Relaxed crystal structures

Y2PtO5 (Immm), relaxed in r2SCAN:
{"group": "Immm", "cell": {"a": 3.303, "b": 7.127, "c": 8.976}, "sites": [["Y", "4i", 0, 0, 0.3136], ["Pt", "2b", 0, 0.5, 0.5], ["O", "2d", 0.5, 0, 0.5], ["O", "8l", 0, 0.328, 0.3364]]}

Y2PtO5 (P21/c), relaxed in r2SCAN:
{"group": "P2_1/c", "cell": {"a": 7.207, "b": 5.299, "c": 10.973, "beta": 105.26}, "sites": [["Pt", "2a", 0, 0, 0], ["Pt", "2b", 0.5, 0, 0], ["Y", "4e", 0.3421, 0.5088, 0.1279], ["Y", "4e", 0.8498, 0.5705, 0.1864], ["O", "4e", 0.2481, 0.1666, 0.9916], ["O", "4e", 1.0427, 0.2859, 0.1303], ["O", "4e", 0.1183, 0.7873, 0.154], ["O", "4e", 0.6189, 0.3307, 0.0723], ["O", "4e", 0.5596, 0.8352, 0.1783]]}

Y2PtO5 (Pbcn), relaxed in r2SCAN:
{"group": "Pbcn", "cell": {"a": 8.115, "b": 8.97, "c": 5.6}, "sites": [["Pt", "4c", 0, 0.0668, 0.25], ["O", "4c", 0, 0.5304, 0.25], ["Y", "8d", 0.3574, 0.1443, 0.5339], ["O", "8d", 0.1465, 0.0718, 0.9538], ["O", "8d", 0.1183, 0.2348, 0.4036]]}

Y2PtO5 (C2/m), relaxed in r2SCAN:
{"group": "I2/m", "cell": {"a": 8.062, "b": 5.969, "c": 8.985, "beta": 96.27}, "sites": [["Pt", "4g", 0, 0.2514, 0], ["O", "4h", 0.5, 0.2534, 0], ["Y", "4i", 0.33, 0, 0.8609], ["Y", "4i", 0.4209, 0.5, 0.1683], ["O", "8j", 0.0997, 0.2384, 0.8043], ["O", "4i", 0.1584, 0, 0.0774], ["O", "4i", 0.1527, 0.5, 0.0773]]}

Y2PtO5 (P42/m), relaxed in r2SCAN:
{"group": "P4_2/m", "cell": {"a": 8.451, "c": 6.056}, "sites": [["Pt", "4i", 0, 0.5, 0.2467], ["O", "2e", 0, 0, 0.25], ["O", "2f", 0.5, 0.5, 0.25], ["Y", "4j", 0.827, 0.876, 0], ["Y", "4j", 0.6125, 0.3403, 0], ["O", "8k", 0.365, 0.198, 0.2419], ["O", "4j", 0.6388, 0.0771, 0], ["O", "4j", 0.6299, 0.0848, 0.5]]}

Y2PtO5 (C2/c), relaxed in r2SCAN:
{"group": "C2/c", "cell": {"a": 8.137, "b": 10.644, "c": 5.567, "beta": 100.82}, "sites": [["Y", "8f", 0.1765, 0.1039, 0.0629], ["Pt", "4e", 0, 0.4282, 0.25], ["O", "4e", 0, 0.984, 0.25], ["O", "8f", 0.1369, 0.2998, 0.125], ["O", "8f", 0.1454, 0.4472, 0.588]]}

Y2PtO5 (P3m1), relaxed in r2SCAN:
{"group": "P3m1", "cell": {"a": 7.304, "c": 8.951}, "sites": [["Y", "1a", 0, 0, 0], ["Pt", "3d", 0.4973, 0.5027, 0.0013], ["Pt", "1b", "1/3", "2/3", 0.3177], ["Y", "3d", 0.8383, 0.1617, 0.325], ["Y", "1c", "2/3", "1/3", 0.6938], ["Y", "3d", 0.1618, 0.8382, 0.6688], ["O", "3d", 0.8107, 0.1893, 0.0478], ["O", "1a", 0, 0, 0.2517], ["O", "3d", 0.4871, 0.5129, 0.2262], ["O", "3d", 0.194, 0.806, 0.4228], ["O", "3d", 0.8203, 0.1797, 0.566], ["O", "1a", 0, 0, 0.7559], ["O", "3d", 0.4962, 0.5038, 0.7739], ["O", "3d", 0.1871, 0.8129, 0.9637]]}

Y2PtO5 (Cc), relaxed in r2SCAN:
{"group": "Cc", "cell": {"a": 5.847, "b": 11.63, "c": 6.546, "beta": 110.74}, "sites": [["Pt", "4a", 0.9875, 0.907, 0.9875], ["Y", "4a", 0.0109, 0.2596, 0.042], ["Y", "4a", 0.0349, 0.5625, -0.0103], ["O", "4a", 0.9528, 0.0611, 0.1383], ["O", "4a", 0.3515, 0.9265, 0.1199], ["O", "4a", 0.9206, 0.8335, 0.2316], ["O", "4a", 0.6208, 0.8982, 0.848], ["O", "4a", 0.0797, 0.7508, 0.9036]]}

Y2PtO5 (C2/m), relaxed in r2SCAN:
{"group": "C2/m", "cell": {"a": 11.374, "b": 5.948, "c": 6.481, "beta": 96.35}, "sites": [["Pt", "4e", 0.25, 0.25, 0], ["O", "4h", 0, 0.2548, 0.5], ["Y", "4i", 0.8454, 0, 0.4661], ["Y", "4i", 0.0487, 0.5, 0.2659], ["O", "8j", 0.7034, 0.2428, 0.2944], ["O", "4i", 0.8621, 0, 0.1039], ["O", "4i", 0.8712, 0.5, 0.0591]]}

Y2PtO5 (C2/m), relaxed in r2SCAN:
{"group": "C2/m", "cell": {"a": 6.51, "b": 10.615, "c": 6.462, "beta": 111.24}, "sites": [["Y", "4g", 0, 0.3096, 0], ["Y", "4h", 0, 0.166, 0.5], ["Pt", "2a", 0, 0, 0], ["Pt", "2d", 0, 0.5, 0.5], ["O", "4i", 0.1668, 0, 0.3363], ["O", "8j", 0.0989, 0.3485, 0.3621], ["O", "8j", 0.1465, 0.1403, 0.897]]}

Y2TiO5 (C2/m), relaxed in r2SCAN:
{"group": "I2/m", "cell": {"a": 8.041, "b": 5.874, "c": 8.867, "beta": 95.46}, "sites": [["Ti", "4g", 0, 0.2565, 0], ["O", "4h", 0.5, 0.2526, 0], ["Y", "4i", 0.3283, 0, 0.8624], ["Y", "4i", 0.4167, 0.5, 0.1702], ["O", "8j", 0.0969, 0.2365, 0.8089], ["O", "4i", 0.1552, 0, 0.0758], ["O", "4i", 0.1481, 0.5, 0.0752]]}

Y2TiO5 (P21/c), relaxed in r2SCAN:
{"group": "P2_1/c", "cell": {"a": 7.247, "b": 5.212, "c": 10.927, "beta": 107.48}, "sites": [["Ti", "2a", 0, 0, 0], ["Ti", "2b", 0.5, 0, 0], ["Y", "4e", 0.3385, 0.5031, 0.128], ["Y", "4e", 0.8467, 0.5814, 0.1864], ["O", "4e", 0.2504, 0.1472, 0.9951], ["O", "4e", 1.0257, 0.2843, 0.1248], ["O", "4e", 0.1174, 0.7923, 0.1505], ["O", "4e", 0.6137, 0.3184, 0.0713], ["O", "4e", 0.559, 0.8258, 0.1794]]}

Y2PtO5 (Pnma), relaxed in r2SCAN:
{"group": "Pnma", "cell": {"a": 9.989, "b": 3.882, "c": 11.269}, "sites": [["Y", "4c", 0.1079, 0.25, 0.244], ["Y", "4c", 0.128, 0.25, 0.5766], ["Pt", "4c", 0.172, 0.25, 0.8986], ["O", "4c", 0.4938, 0.25, 0.0894], ["O", "4c", 0.2174, 0.25, 0.0633], ["O", "4c", 0.2653, 0.25, 0.7445], ["O", "4c", 0.5234, 0.25, 0.7198], ["O", "4c", 0.2795, 0.25, 0.401]]}

Y2PtO5 (Pbam), relaxed in r2SCAN+rVV10:
{"group": "Pbam", "cell": {"a": 6.228, "b": 9.072, "c": 3.203}, "sites": [["Y", "4g", 0.0617, 0.3323, 0], ["Pt", "2b", 0, 0, 0.5], ["O", "2d", 0, 0.5, 0.5], ["O", "4g", 0.1712, 0.0747, 0], ["O", "4h", 0.1501, 0.8003, 0.5]]}
